Relaxed structures from a DFT study of an O vacancy near the interface of amorphous HfO2 on amorphous InGaZn4O7

They can include metastable forms and reference structures, such as a clean host or a free molecule. Learned potentials proposed many of the starting structures, and made any amorphous part.

A periodic cell (Ga11Hf40In11O156Zn44, charge +1, net moment 1 μB), relaxed in r2SCAN:
262
Lattice="11 0 0 0 11 0 0 0 26.5684" pbc="T T T"
O 4.406 8.627 0.118
O 2.96 6.491 0.644
O 10.96 7.125 0.569
In 1.464 2.539 0.841
O 6.797 8.99 0.885
O 9.728 9.505 0.899
Zn 0.157 10.806 1.045
Zn 7.343 7.124 1.107
O 6.176 5.566 1.318
Zn 5.891 1.816 1.429
Zn 2.838 8.393 1.361
O 1.311 4.502 1.484
O 1.853 9.982 1.513
O 5.162 10.998 1.52
In 8 10.54 1.568
Zn 4.41 6.015 1.933
O 10.849 1.599 2.026
Zn 3.32 0.08 2.16
Zn 10.18 7.94 2.19
O 7.785 1.463 2.319
Zn 5.553 9.179 2.444
O 2.613 1.883 2.488
O 5.382 3.269 2.589
O 8.881 4.142 2.7
Zn 6.912 4.386 2.698
Ga 9.289 2.377 2.774
O 8.425 7.281 2.796
O 4.253 7.846 2.809
Zn 1.475 5.203 3.23
O 3.451 5.478 3.637
O 7.046 9.968 3.565
Zn 0.978 1.877 3.713
In 3.72 3.242 3.743
O 0.107 6.51 3.687
O 10.269 9.172 3.954
O 3.975 10.572 4.014
In 9.027 5.729 4.126
Zn 5.777 0.238 4.356
Zn 8.203 8.699 4.431
O 9.958 1.895 4.518
O 1.713 3.562 4.47
Ga 3.712 7.157 4.484
O 7.063 4.913 4.639
O 2.191 8.335 4.646
Zn 10.155 10.956 4.709
Ga 0.389 7.937 4.841
O 5.013 2.06 5.018
O 1.267 0.315 5.095
Ga 2.729 10.047 5.183
Zn 6.338 3.373 5.453
O 8.28 7.23 5.696
O 5.038 7.405 5.72
Zn 0.978 4.703 5.943
O 9.98 4.968 5.888
Zn 9.531 3.058 6.106
Zn 6.471 6.133 6.109
O 8.856 10.452 6.071
O 5.989 10.854 6.371
O 2.215 6.095 6.473
Ga 1.165 1.381 6.63
Zn 4.645 1.304 6.746
O 7.728 2.448 6.736
Zn 5.391 8.998 6.77
Ga 7.636 0.546 6.927
O 0.424 3.011 6.936
O 5.287 4.476 6.87
O 3.342 9.508 6.89
O 2.829 1.143 7.394
In 9.337 6.5 7.369
Zn 3.644 5.222 7.487
Zn 9.985 9.772 7.486
Zn 2.205 7.654 7.635
O 0.062 0.362 7.706
O 7.524 5.53 7.973
In 6.532 3.637 8.42
O 6.373 8.346 8.373
Ga 2.67 10.469 8.447
O 5.224 1.977 8.492
O 9.475 8.354 8.64
O 7.764 0.24 8.729
Zn 0.626 3.888 8.728
O 10.62 5.547 8.722
O 1.412 9.083 8.674
O 2.588 4.128 8.919
O 3.588 6.894 8.908
Zn 3.313 2.342 9.22
Ga 0.238 0.944 9.457
Zn 4.678 8.385 9.521
O 4.183 10.25 9.594
Zn 5.734 0.549 9.661
In 6.686 6.43 9.663
O 2.036 0.748 9.822
O 10.664 2.603 9.835
In 7.712 9.323 9.809
O 5.331 4.843 10.043
In 0.022 8.92 10.289
O 10.124 10.828 10.345
Zn 8.275 1.347 10.415
O 7.366 3.103 10.392
In 3.29 5.489 10.48
Ga 10.29 5.904 10.477
O 8.431 6.103 10.863
O 6.075 7.991 10.904
O 4.091 2.058 11.03
O 0.614 7.07 10.992
O 6.918 10.963 11.081
Zn 5.589 3.317 11.387
O 8.985 8.812 11.441
In 3.319 10.965 11.541
Zn 8.416 4.251 11.63
O 10.42 4.546 11.73
Zn 10.768 2.623 11.8
O 1.584 9.74 11.859
O 2.288 4.561 12.087
O 3.732 6.86 12.117
Zn 2.084 7.919 12.186
Zn 9.436 10.587 12.217
O 9.088 1.562 12.276
Zn 2.758 2.639 12.406
Zn 8.308 7.373 12.549
Ga 5.164 7.936 12.643
O 4.717 9.732 12.572
Zn 6.382 10.766 12.944
O 1.026 1.787 12.96
Zn 0.57 5.415 13.091
O 5.146 3.991 13.167
O 6.57 6.995 13.425
O 3.708 0.927 13.453
O 8.181 4.072 13.546
Zn 3.492 5.103 13.619
Zn 1.034 10.849 13.701
O 6.54 1.599 13.764
O 1.39 7.088 13.769
Ga 8.279 2.242 13.86
O 9.561 6.637 13.868
O 10.215 9.939 13.851
Zn 6.49 5.058 13.984
Zn 10.751 8.094 14.345
O 7.195 9.561 14.253
O 2.956 3.188 14.394
O 10.932 4.236 14.626
Zn 4.078 10.253 14.604
Hf 4.811 2.225 14.681
O 4.538 8.19 14.689
O 2.185 9.691 14.843
Hf 1.144 2.67 14.99
O 9.332 1.496 15.17
Hf 9.285 5.233 15.342
O 3.117 5.739 15.432
Hf 2.585 7.694 15.419
Hf 8.759 10.301 15.367
Hf 6.529 7.82 15.539
O 1.002 0.829 15.591
O 7.275 5.867 15.614
O 4.765 0.667 16.008
O 5.108 3.749 16.034
O 8.48 8.323 16.112
O 8.204 3.725 16.212
O 0.663 7.896 16.157
O 7.538 0.441 16.524
O 10.278 9.962 16.601
O 1.834 3.297 16.805
Hf 1.332 10.261 16.871
O 5.388 6.564 17.005
O 5.882 9.092 17.001
Hf 3.388 4.621 17.124
O 9.823 6.002 17.113
Hf 8.732 2.041 17.224
O 2.925 8.774 17.163
Hf 6.611 4.696 17.375
Hf 10.122 8.005 17.476
Hf 5.85 0.059 17.66
O 1.954 0.686 18.082
O 10.247 3.492 18.066
Hf 4.479 7.913 18.189
O 10.168 1.002 18.279
O 7.251 2.856 18.327
O 2.976 6.226 18.303
Hf 0.909 2.292 18.516
O 4.891 4.263 18.495
O 0.363 9.367 18.639
O 7.691 5.799 18.729
O 8.765 8.658 18.914
O 7.505 0.292 18.991
O 4.734 9.871 18.964
O 5.092 1.484 19.2
O 2.318 3.798 19.207
Hf 9.57 5.096 19.18
O 0.267 6.813 19.294
Hf 9.36 10.598 19.57
O 5.641 7.408 19.827
Hf 4.188 3.223 20.087
Hf 1.839 5.666 20.077
Hf 7.208 1.984 20.314
Hf 7.666 7.682 20.292
O 8.648 3.632 20.382
Hf 1.078 8.774 20.384
O 0.627 1.99 20.515
O 2.754 7.561 20.602
O 2.397 10.307 20.575
Hf 4.358 10.966 20.553
O 10.947 4.662 20.742
O 8.985 1.118 20.842
O 8.98 6.392 20.932
O 5.897 3.412 21.105
O 10.877 10.339 21.051
O 3.334 1.665 21.182
O 3.567 4.99 21.189
O 8.348 9.512 21.284
O 6.165 0.513 21.425
Hf 10.01 2.738 21.572
Hf 4.691 7.369 21.665
Hf 1.583 0.72 21.844
O 4.717 9.434 21.88
O 10.953 7.976 22.066
O 6.715 7.971 22.157
O 1.405 5.938 22.313
Hf 10.218 5.889 22.463
O 5.735 5.878 22.649
O 7.857 2.531 22.667
Hf 6.602 10.027 22.702
O 1.726 3.242 22.941
Hf 9.894 9.868 22.855
O 10.837 1.145 22.951
Hf 6.539 4.064 22.968
O 1.612 9.722 23.014
Hf 2.946 4.667 23.136
O 10.302 3.938 23.211
O 8.277 5.486 23.437
O 3.568 7.31 23.358
Hf 1.535 7.704 23.47
O 4.621 3.477 23.625
O 8.283 10.882 23.556
O 2.366 0.994 23.786
O 8.841 8.266 23.789
Hf 7.117 7.074 24.096
O 5.723 0.599 24.237
Hf 0.534 2.474 24.486
O 10.962 6.72 24.496
O 6.054 8.89 24.496
Hf 7.762 1.511 24.642
O 2.461 5.691 24.848
O 10.769 9.687 24.758
Hf 4.06 1.889 24.856
Zn 9.136 4.146 24.904
O 7.178 3.578 24.969
Hf 1.834 10.438 25.005
O 9.545 2.1 25.112
O 5.605 6.117 25.259
O 2.142 8.419 25.296
Hf 3.925 7.172 25.45
O 2.393 2.928 25.577
Hf 9.852 8.099 25.651
O 3.659 0.032 25.772
O 10.986 4.11 25.756
O 8.193 6.996 25.917
Hf 5.566 10.2 26.04
O 0.82 0.894 26.058
O 7.283 0.411 26.316
Zn 5.911 4.407 26.263
O 5.096 2.621 26.388
Hf 1.094 5.655 26.397

A periodic cell (Ga11Hf40In11O156Zn44, charge +2), relaxed in r2SCAN:
262
Lattice="11 0 0 0 11 0 0 0 26.5684" pbc="T T T"
O 4.337 8.598 0.159
O 10.942 7.019 0.385
O 2.951 6.449 0.67
O 9.695 9.391 0.821
In 1.413 2.408 0.868
O 6.726 8.983 0.939
Zn 7.228 7.114 1.038
Zn 0.108 10.673 1.163
O 6.13 5.539 1.321
Zn 5.872 1.759 1.427
Zn 2.895 8.327 1.424
O 1.308 4.398 1.477
In 8.014 10.488 1.59
O 5.053 10.954 1.552
Zn 9.964 7.627 1.901
Zn 4.414 6.049 2.009
O 10.81 1.528 2.08
O 1.628 9.61 2.154
O 7.792 1.432 2.334
Zn 3.305 0.026 2.373
O 2.578 1.806 2.537
O 5.418 3.23 2.602
Zn 5.547 9.147 2.56
O 8.896 4.178 2.724
Zn 6.921 4.406 2.713
Ga 9.267 2.398 2.787
O 8.336 7.247 2.763
O 4.194 7.85 2.943
Zn 1.49 5.292 3.141
O 0.263 6.814 3.332
Ga 0.808 8.587 3.593
O 7.045 9.983 3.588
In 3.719 3.252 3.714
O 3.459 5.48 3.663
Zn 0.944 1.96 3.752
O 10.213 9.46 3.827
In 9.034 5.831 4.139
O 4.033 10.594 4.144
Zn 5.842 0.306 4.383
O 1.71 3.647 4.412
Zn 8.329 8.882 4.539
O 9.973 2.035 4.55
O 7.098 4.972 4.655
Ga 3.608 7.112 4.67
Zn 10.177 0.114 4.774
O 2.144 8.448 4.847
O 5.022 2.109 5.034
O 1.313 0.405 5.148
Ga 2.774 10.137 5.327
Zn 6.337 3.437 5.45
O 8.342 7.324 5.687
O 10.106 5.135 5.83
O 5.051 7.456 5.771
Zn 1.097 4.813 5.899
O 8.828 10.542 6.033
Zn 9.582 3.22 6.103
Zn 6.491 6.198 6.109
O 2.417 6.202 6.341
O 6.028 10.932 6.409
Ga 1.196 1.477 6.674
O 7.779 2.559 6.749
Zn 4.671 1.361 6.77
Zn 5.46 9.063 6.772
Ga 7.646 0.67 6.943
O 0.484 3.133 6.912
O 5.326 4.513 6.874
O 3.43 9.577 6.983
O 2.859 1.207 7.442
In 9.348 6.599 7.378
Zn 3.721 5.294 7.518
Zn 2.34 7.763 7.577
O 0.123 0.442 7.748
Zn 9.766 10.064 7.673
O 7.542 5.615 7.952
In 6.579 3.701 8.415
O 6.397 8.415 8.39
O 5.3 2.018 8.491
Ga 2.685 10.533 8.511
O 9.507 8.417 8.611
O 8.154 0.229 8.66
Zn 0.642 3.95 8.728
O 10.627 5.603 8.701
O 1.481 9.111 8.687
O 2.61 4.199 8.895
O 3.637 6.93 8.894
Zn 3.337 2.423 9.209
Ga 0.283 1.013 9.503
Zn 4.687 8.447 9.532
In 6.703 6.495 9.661
O 4.168 10.291 9.674
O 10.675 2.668 9.832
In 7.672 9.401 9.822
O 2.076 0.835 9.877
Zn 5.525 0.776 9.93
O 5.356 4.9 10.033
In 0.035 8.929 10.233
Zn 8.317 1.397 10.347
O 7.4 3.152 10.371
O 10.235 10.853 10.392
In 3.308 5.539 10.478
Ga 10.295 5.938 10.465
O 8.443 6.144 10.852
O 6.07 8.038 10.915
O 6.915 0.051 11.01
O 4.195 2.082 10.99
O 0.624 7.094 10.971
Zn 5.635 3.414 11.388
O 8.96 8.867 11.418
Zn 8.432 4.297 11.626
In 3.258 10.945 11.593
O 10.432 4.585 11.721
Zn 10.773 2.663 11.806
O 1.554 9.74 11.88
O 2.319 4.556 12.06
O 3.727 6.894 12.111
O 9.09 1.59 12.237
Zn 2.065 7.925 12.18
Zn 9.48 10.622 12.204
Zn 2.793 2.646 12.395
Zn 8.302 7.429 12.541
O 4.731 9.772 12.593
Ga 5.157 7.965 12.656
O 1.038 1.808 12.941
Zn 6.409 10.789 12.908
Zn 0.57 5.425 13.09
O 5.145 4.019 13.162
O 3.69 0.974 13.419
O 6.568 7.01 13.414
O 8.178 4.089 13.53
Zn 3.485 5.12 13.615
O 6.533 1.616 13.727
Zn 1.011 10.867 13.71
Ga 8.273 2.256 13.822
O 1.38 7.087 13.761
O 10.209 9.946 13.843
O 9.544 6.653 13.853
Zn 6.492 5.081 13.974
O 7.191 9.569 14.216
Zn 10.739 8.103 14.326
O 2.959 3.211 14.395
O 10.924 4.241 14.609
Zn 4.086 10.269 14.606
Hf 4.814 2.245 14.666
O 4.528 8.19 14.671
O 2.191 9.711 14.834
Hf 1.147 2.686 14.976
O 9.307 1.497 15.137
Hf 9.276 5.245 15.325
Hf 8.74 10.313 15.343
O 3.108 5.754 15.424
Hf 2.574 7.707 15.406
Hf 6.517 7.82 15.527
O 0.979 0.845 15.573
O 7.267 5.874 15.607
O 4.757 0.673 15.974
O 5.104 3.756 16.018
O 0.648 7.917 16.133
O 8.461 8.332 16.093
O 8.193 3.736 16.193
O 7.523 0.444 16.513
O 10.253 9.977 16.582
O 1.818 3.311 16.798
Hf 1.309 10.267 16.851
O 5.375 6.561 16.992
O 5.859 9.095 16.976
Hf 3.378 4.628 17.109
O 9.81 6.006 17.1
Hf 8.72 2.051 17.188
O 2.904 8.773 17.155
Hf 6.596 4.691 17.36
Hf 10.097 8.011 17.447
Hf 5.833 0.054 17.642
O 10.226 3.496 18.045
O 1.929 0.696 18.056
Hf 4.461 7.907 18.173
O 10.135 1.01 18.267
O 7.227 2.83 18.298
O 2.963 6.222 18.292
Hf 0.888 2.299 18.498
O 4.876 4.248 18.482
O 0.328 9.371 18.607
O 7.67 5.787 18.715
O 8.743 8.638 18.897
O 4.727 9.86 18.949
O 7.465 0.255 18.983
O 5.073 1.475 19.193
O 2.297 3.786 19.212
Hf 9.545 5.089 19.166
O 0.259 6.815 19.283
Hf 9.334 10.586 19.526
O 5.62 7.394 19.814
Hf 4.169 3.214 20.074
Hf 1.818 5.659 20.064
Hf 7.173 1.955 20.284
Hf 7.641 7.675 20.282
Hf 1.055 8.76 20.341
O 8.608 3.605 20.362
O 0.599 1.983 20.498
O 2.366 10.309 20.497
Hf 4.327 10.948 20.533
O 2.733 7.561 20.589
O 10.916 4.647 20.72
O 8.943 1.083 20.832
O 8.943 6.376 20.927
O 10.85 10.331 21.012
O 5.875 3.374 21.114
O 3.588 5.02 21.148
O 3.305 1.65 21.173
O 8.309 9.489 21.257
O 6.128 0.492 21.428
Hf 9.969 2.707 21.545
Hf 4.662 7.337 21.637
Hf 1.552 0.69 21.795
O 4.655 9.413 21.875
O 10.929 7.976 22.007
O 6.659 7.964 22.157
O 1.396 5.929 22.267
Hf 10.207 5.863 22.439
O 5.712 5.838 22.649
O 7.853 2.497 22.696
Hf 6.509 10.021 22.73
Hf 9.809 9.845 22.769
O 10.815 1.138 22.913
O 1.675 9.7 22.925
O 1.752 3.305 22.97
Hf 6.529 4.017 22.975
Hf 3.002 4.713 23.109
O 10.291 3.898 23.19
O 3.534 7.21 23.339
O 8.243 5.431 23.445
Hf 1.51 7.704 23.398
O 4.604 3.447 23.648
O 8.225 10.83 23.571
O 8.796 8.209 23.712
O 2.28 1.014 23.776
Hf 7.064 7.034 24.06
O 5.682 0.561 24.254
Hf 0.528 2.488 24.421
O 10.94 6.683 24.366
O 5.973 8.843 24.528
O 10.765 9.63 24.631
Hf 7.759 1.47 24.666
Hf 4.013 1.862 24.862
Zn 9.103 4.104 24.883
O 2.488 5.613 24.878
Hf 1.802 10.399 24.919
O 7.155 3.523 25
O 9.56 2.02 25.108
O 2.125 8.396 25.248
O 5.57 6.084 25.264
Hf 3.889 7.14 25.452
Hf 9.834 8.05 25.52
O 2.307 2.839 25.619
O 10.932 4.072 25.724
O 3.607 10.973 25.743
O 8.148 7.014 25.888
Hf 5.513 10.169 26.074
O 0.863 0.659 26.227
Zn 5.857 4.364 26.269
O 7.221 0.396 26.365
O 5.026 2.582 26.405
Hf 1.116 5.528 26.385

A periodic cell (Ga11Hf40In11O156Zn44, charge +2), relaxed in r2SCAN:
262
Lattice="11 0 0 0 11 0 0 0 26.5684" pbc="T T T"
O 4.318 8.573 0.181
O 10.991 6.96 0.368
O 2.983 6.388 0.704
In 1.374 2.329 0.897
O 6.73 8.931 0.937
O 9.71 9.312 0.906
Zn 7.231 7.078 1.022
O 6.191 5.49 1.345
Zn 0.134 10.58 1.26
Zn 5.859 1.713 1.43
O 1.312 4.327 1.5
Zn 2.91 8.251 1.485
O 5.064 10.908 1.525
In 8.012 10.448 1.588
Zn 10.05 7.533 1.893
Zn 4.457 5.959 2.037
O 10.79 1.441 2.128
O 1.63 9.512 2.228
O 7.746 1.358 2.406
Zn 3.334 10.975 2.374
O 2.577 1.727 2.536
O 5.377 3.221 2.538
Zn 5.533 9.114 2.568
Zn 6.937 4.296 2.722
O 8.904 4.017 2.803
O 8.412 7.188 2.788
Ga 9.26 2.222 2.938
O 4.234 7.764 2.962
Zn 1.52 5.216 3.161
O 0.282 6.746 3.363
O 7.066 9.886 3.568
In 3.723 3.169 3.713
O 3.476 5.406 3.685
Ga 0.815 8.525 3.695
Zn 0.933 1.812 3.774
In 9.069 5.703 4.11
O 10.284 9.418 4.1
O 4.131 10.518 4.112
Zn 8.412 8.697 4.259
Zn 5.94 0.228 4.448
O 1.716 3.54 4.407
O 7.11 4.969 4.648
O 10.002 1.832 4.671
Ga 3.639 7.046 4.692
O 2.208 8.403 4.885
O 5.093 2.096 5.003
O 1.437 0.37 5.14
Ga 2.856 10.108 5.299
Zn 10.306 10.917 5.38
Zn 6.391 3.422 5.487
O 10.139 5.002 5.772
O 8.358 7.325 5.753
O 5.06 7.456 5.81
Zn 1.184 4.738 5.891
Zn 6.474 6.173 6.098
Zn 9.662 3.066 6.154
O 8.633 10.463 6.181
O 2.445 6.159 6.304
O 5.989 10.957 6.464
Ga 1.292 1.502 6.642
Zn 4.706 1.431 6.762
O 7.806 2.568 6.803
O 0.58 3.157 6.945
O 5.335 4.504 6.862
Zn 5.372 9.073 6.879
O 3.442 9.585 6.988
Ga 7.623 0.695 7.068
Zn 8.297 8.859 7.117
In 9.447 6.256 7.343
O 2.922 1.22 7.425
O 0.035 0.486 7.493
Zn 3.737 5.28 7.528
Zn 2.389 7.771 7.497
O 7.538 5.575 7.946
O 6.686 8.508 8.261
O 9.48 8.065 8.418
O 5.215 2.132 8.517
In 6.56 3.736 8.471
Ga 2.696 10.558 8.507
O 1.563 9.082 8.687
Zn 0.692 3.852 8.813
O 10.709 5.485 8.771
O 3.69 6.924 8.79
O 7.642 0.416 8.87
O 2.627 4.229 8.955
Zn 3.276 2.412 9.213
Ga 0.15 0.941 9.27
In 6.746 6.612 9.592
O 4.18 10.325 9.687
O 1.96 0.842 9.764
Zn 5.622 0.78 9.788
O 10.593 2.587 9.795
In 10.801 8.889 9.783
Zn 4.306 8.4 9.902
In 7.46 9.571 10.019
O 5.387 5.008 10.077
O 10.112 10.798 10.211
O 7.356 3.212 10.447
Zn 8.256 1.464 10.489
In 3.335 5.596 10.476
Ga 10.293 5.977 10.477
O 8.436 6.152 10.839
O 6.054 8.133 10.839
O 0.474 7.293 10.918
O 4.072 2.163 11.024
O 6.785 0.203 11.213
Zn 5.576 3.447 11.393
O 8.886 8.891 11.366
In 3.298 0.088 11.593
Zn 8.463 4.34 11.636
O 3.618 7.419 11.606
Zn 10.793 2.645 11.735
O 10.505 4.607 11.707
O 1.561 10.036 12.021
Zn 1.849 8.157 12.083
Zn 9.678 10.569 12.111
O 2.446 4.745 12.184
O 9.155 1.559 12.267
Zn 2.775 2.751 12.443
Zn 8.284 7.449 12.505
Ga 5.082 8.03 12.664
O 4.713 9.842 12.661
O 1.04 1.949 12.978
Zn 0.631 5.448 13.093
Zn 6.37 10.855 13.056
O 5.146 4.03 13.208
O 6.516 7.023 13.325
O 3.741 1.053 13.461
O 8.226 4.103 13.534
O 1.417 7.161 13.678
Zn 1.031 10.923 13.747
Ga 8.333 2.269 13.831
Zn 3.513 5.019 13.85
O 9.508 6.686 13.839
O 10.195 9.957 13.838
O 6.586 1.667 13.858
Zn 6.532 5.107 13.92
Zn 10.727 8.112 14.291
O 7.153 9.552 14.268
O 2.941 3.209 14.476
O 10.946 4.326 14.637
O 4.487 8.09 14.6
Zn 4.043 10.328 14.601
Hf 4.833 2.258 14.727
O 2.207 9.746 14.913
Hf 1.103 2.716 15.015
O 9.353 1.536 15.17
Hf 9.269 5.279 15.325
Hf 8.741 10.312 15.342
Hf 2.536 7.719 15.387
O 3.027 5.764 15.54
Hf 6.502 7.832 15.497
O 0.977 0.856 15.582
O 7.247 5.892 15.571
O 4.755 0.679 16.013
O 5.058 3.792 16.069
O 0.607 7.882 16.091
O 8.451 8.335 16.098
O 8.191 3.769 16.211
O 7.54 0.442 16.522
O 10.256 9.975 16.57
O 1.784 3.317 16.845
O 5.816 9.091 16.935
Hf 1.308 10.275 16.871
O 5.378 6.55 17.005
O 9.787 6.009 17.125
Hf 8.728 2.067 17.189
Hf 3.35 4.618 17.213
O 2.872 8.725 17.177
Hf 6.58 4.699 17.361
Hf 10.082 8.013 17.437
Hf 5.841 0.038 17.653
O 1.93 0.697 18.072
O 10.215 3.488 18.061
Hf 4.456 7.89 18.171
O 10.13 0.999 18.274
O 7.214 2.809 18.293
O 2.988 6.223 18.396
Hf 0.875 2.29 18.523
O 4.886 4.233 18.533
O 0.312 9.36 18.6
O 7.652 5.781 18.735
O 8.733 8.618 18.899
O 7.453 0.218 18.995
O 4.735 9.837 18.951
O 5.071 1.453 19.212
O 2.308 3.776 19.236
Hf 9.528 5.08 19.183
O 0.279 6.81 19.316
Hf 9.328 10.566 19.531
O 5.604 7.381 19.827
Hf 4.173 3.188 20.111
Hf 1.809 5.64 20.124
Hf 7.165 1.93 20.274
Hf 7.633 7.653 20.288
Hf 1.036 8.73 20.339
O 8.593 3.586 20.367
O 0.597 1.967 20.516
O 2.36 10.281 20.498
Hf 4.322 10.914 20.544
O 10.904 4.628 20.729
O 2.69 7.543 20.709
O 8.932 1.064 20.828
O 8.939 6.358 20.937
O 10.841 10.306 21.014
O 5.881 3.335 21.143
O 3.305 1.613 21.2
O 3.611 5.009 21.172
O 8.311 9.462 21.266
O 6.127 0.463 21.434
Hf 9.953 2.683 21.556
Hf 4.669 7.299 21.655
Hf 1.543 0.657 21.806
O 4.648 9.382 21.892
O 10.929 7.943 22.004
O 6.66 7.936 22.17
O 1.394 5.87 22.296
Hf 10.204 5.844 22.458
O 7.882 2.469 22.72
O 5.73 5.803 22.677
Hf 6.504 10 22.741
Hf 9.814 9.806 22.779
O 10.804 1.122 22.909
O 1.644 9.683 22.933
O 1.787 3.282 22.986
Hf 6.547 3.978 22.997
Hf 3.038 4.691 23.134
O 10.307 3.87 23.198
O 3.551 7.14 23.363
Hf 1.541 7.677 23.364
O 8.256 5.395 23.458
O 8.229 10.789 23.58
O 4.622 3.409 23.666
O 8.814 8.16 23.715
O 2.238 0.983 23.805
Hf 7.072 7.002 24.073
O 5.695 0.522 24.26
O 10.967 6.666 24.348
Hf 0.537 2.477 24.407
O 5.977 8.798 24.541
Hf 7.783 1.432 24.68
O 10.744 9.618 24.663
Hf 4.001 1.824 24.872
Zn 9.111 4.073 24.902
O 2.532 5.542 24.92
Hf 1.792 10.354 24.948
O 7.174 3.486 25.021
O 9.586 1.973 25.125
O 2.131 8.348 25.228
O 5.589 6.058 25.299
Hf 3.895 7.101 25.483
Hf 9.867 7.999 25.516
O 2.284 2.783 25.653
O 10.93 4.048 25.726
O 3.618 10.93 25.722
O 8.181 6.969 25.895
Hf 5.515 10.13 26.077
O 0.897 0.544 26.327
Zn 5.872 4.323 26.288
O 7.235 0.359 26.375
O 5.032 2.541 26.395
Hf 1.158 5.449 26.409
